Relaxed point defects in Sr2MgTeO6 (I4/m)

Each is one defect in a periodic cell, named by the atoms that it adds and removes. Nearby atoms may have rearranged, and its site needn't be the most stable one. Unless it was free, the lattice is the bulk crystal's, which may come from another functional.

One O vacancy (Mg6O35Sr12Te6, charge +2), loosely relaxed in HSE06:
59
Lattice="2.7906 -8.3718 -3.9932 8.3718 -2.7906 3.9932 -2.7906 -8.3718 3.9932" pbc="T T T"
Sr 2.793 -11.312 -2.015
O 4.208 -9.517 -0.265
O 1.638 -9.823 -0.19
O 1.341 -7.241 -0.229
O 3.929 -6.928 -0.204
Te 2.785 -13.982 0.028
O 1.319 -12.753 -0.021
O 6.898 -12.743 0.036
O 3.995 -12.496 -0.046
Mg 5.568 -11.161 -0.015
O 7.161 -9.852 -0.007
Te 8.388 -8.39 0.041
O 6.898 -7.178 -0.005
O 1.578 -4.262 0.035
Te 2.778 -2.77 0.026
O 1.562 -15.472 0.117
Te 2.787 -8.376 0.138
O 1.279 -1.563 0.097
O 8.345 -14.007 1.925
O 2.804 -13.902 1.929
O 8.319 -8.353 1.943
O 2.836 -2.812 1.929
Sr 2.945 -16.729 1.993
Sr 5.589 -13.969 2.023
Sr -0.013 -13.799 1.984
Sr 8.223 -11.183 1.951
O 5.536 -11.098 2.047
Sr -0.085 -8.377 2.044
O 2.801 -8.372 1.965
Sr 8.356 -5.6 1.982
Sr 5.556 -2.804 1.987
O 5.658 -16.782 2.122
Sr 2.796 -11.264 2.067
O -0.031 -11.11 2.092
Sr 5.682 -8.343 2.071
O -0.001 -5.697 2.095
Sr 2.803 -5.494 2.097
O 5.592 -5.545 2.092
O 7.057 -12.346 3.95
Mg 2.807 -13.949 3.991
Mg 8.352 -13.947 3.97
O 4.385 -12.646 3.961
O 1.46 -12.368 3.974
Te 5.565 -11.154 3.967
O 4.077 -9.976 3.997
O 1.195 -9.669 3.998
O 6.773 -9.678 3.996
Mg 2.815 -8.378 4.047
Mg 8.37 -8.381 3.989
O 4.39 -7.064 3.96
O 7.065 -6.784 3.995
Te 5.588 -5.577 4.015
O 7.088 -17.981 4.146
O 6.796 -15.281 4.051
O 1.48 -6.807 4.053
O 6.799 -4.08 4.099
O 5.585 -11.176 5.875
Sr 5.563 -8.351 5.986
Mg 5.561 -11.168 7.804

One O vacancy (Mg6O35Sr12Te6, charge +1, atomic moments summing to 0.7 μB), relaxed in HSE06:
59
Lattice="2.7906 -8.3718 -3.9932 8.3718 -2.7906 3.9932 -2.7906 -8.3718 3.9932" pbc="T T T"
Sr 2.78 -11.296 -1.993
O 3.975 -12.494 -0.061
O 1.616 -9.913 -0.075
O 4.329 -9.545 -0.068
O 1.25 -7.198 -0.093
Te 2.781 -13.991 0.029
O 1.293 -12.789 0.013
O 6.884 -12.77 0.016
Mg 5.58 -11.178 -0.017
O 7.214 -9.876 0.001
Te 2.792 -8.369 -0.011
Te 8.405 -8.386 0.031
O 6.902 -7.194 -0.029
O 3.971 -6.827 -0.04
Te 2.777 -2.762 0.028
O 1.59 -15.499 0.148
O 1.594 -4.269 0.061
O 1.257 -1.584 0.13
O 8.328 -14.016 1.92
O 2.836 -13.911 1.928
O 2.767 -8.37 1.87
O 8.335 -8.329 1.933
O 2.864 -2.794 1.928
Sr 2.933 -16.756 2.013
Sr 5.582 -13.964 2.011
Sr 0.005 -13.818 2.03
Sr 2.794 -11.189 1.978
Sr 8.248 -11.164 1.99
Sr 0.003 -8.368 1.978
Sr 5.603 -8.357 1.975
Sr 2.802 -5.571 2.032
Sr 8.363 -5.601 1.983
Sr 5.564 -2.805 1.976
O 5.667 -16.793 2.105
O 5.564 -11.17 2.052
O -0.079 -11.117 2.103
O -0.06 -5.685 2.104
O 5.64 -5.512 2.095
O 1.485 -12.321 3.947
O 4.41 -7.078 3.922
O 6.786 -15.257 4.026
Mg 2.806 -13.935 3.985
Mg 8.356 -13.95 3.98
O 4.412 -12.67 3.99
O 7.076 -12.324 3.984
Te 5.562 -11.157 3.967
O 4.049 -10.002 3.954
O 1.167 -9.637 3.983
O 6.725 -9.648 3.959
Mg 2.81 -8.38 3.98
Mg 8.351 -8.378 3.985
O 1.496 -6.796 4.022
O 7.089 -6.753 4.011
Te 5.592 -5.573 4.009
O 7.126 -17.948 4.145
O 6.782 -4.054 4.123
O 5.569 -11.139 5.88
Sr 5.566 -8.352 5.974
Mg 5.58 -11.165 7.826

One O vacancy (Mg6O35Sr12Te6), loosely relaxed in HSE06:
59
Lattice="2.7906 -8.3718 -3.9932 8.3718 -2.7906 3.9932 -2.7906 -8.3718 3.9932" pbc="T T T"
Sr 2.772 -11.265 -1.959
Te 2.795 -8.366 -0.159
O 3.963 -12.494 -0.058
Te 2.779 -13.995 0.03
O 1.278 -12.812 0.049
O 6.87 -12.787 0.007
Mg 5.586 -11.186 -0.017
O 1.561 -9.935 -0.023
O 7.247 -9.889 0.005
O 4.354 -9.603 -0.009
Te 8.415 -8.38 0.036
O 6.904 -7.206 -0.039
O 1.227 -7.138 -0.016
O 4.027 -6.802 0.034
Te 2.776 -2.759 0.027
O 1.606 -15.513 0.15
O 1.601 -4.268 0.074
O 1.245 -1.595 0.151
O 2.777 -8.383 1.792
O 8.312 -14.029 1.921
O 2.863 -13.938 1.927
Sr 2.791 -11.123 1.906
Sr 0.082 -8.366 1.914
Sr 5.534 -8.364 1.909
O 8.346 -8.322 1.934
O 2.889 -2.788 1.924
Sr 2.893 -16.77 2.036
Sr 5.578 -13.959 2.004
Sr 8.275 -11.145 2.041
Sr 2.794 -5.641 1.97
Sr 8.37 -5.607 1.988
Sr 5.565 -2.809 1.972
O 5.666 -16.794 2.101
Sr 0.016 -13.848 2.075
O 5.58 -11.202 2.06
O -0.109 -11.118 2.112
O -0.101 -5.662 2.114
O 5.676 -5.484 2.106
O 1.499 -12.297 3.926
O 4.031 -10.016 3.941
Mg 2.804 -8.382 3.937
O 4.421 -7.09 3.9
O 6.777 -15.239 4.012
Mg 8.358 -13.954 3.996
Mg 2.802 -13.928 3.986
O 4.42 -12.685 4.005
O 7.075 -12.316 4.01
Te 5.557 -11.161 3.969
O 1.152 -9.62 3.979
O 6.693 -9.634 3.957
Mg 8.339 -8.373 3.994
O 1.506 -6.791 3.989
O 7.104 -6.729 4.026
Te 5.59 -5.571 4.012
O 7.147 -17.927 4.135
O 6.766 -4.038 4.148
O 5.544 -11.128 5.887
Sr 5.568 -8.35 5.976
Mg 5.59 -11.166 7.853
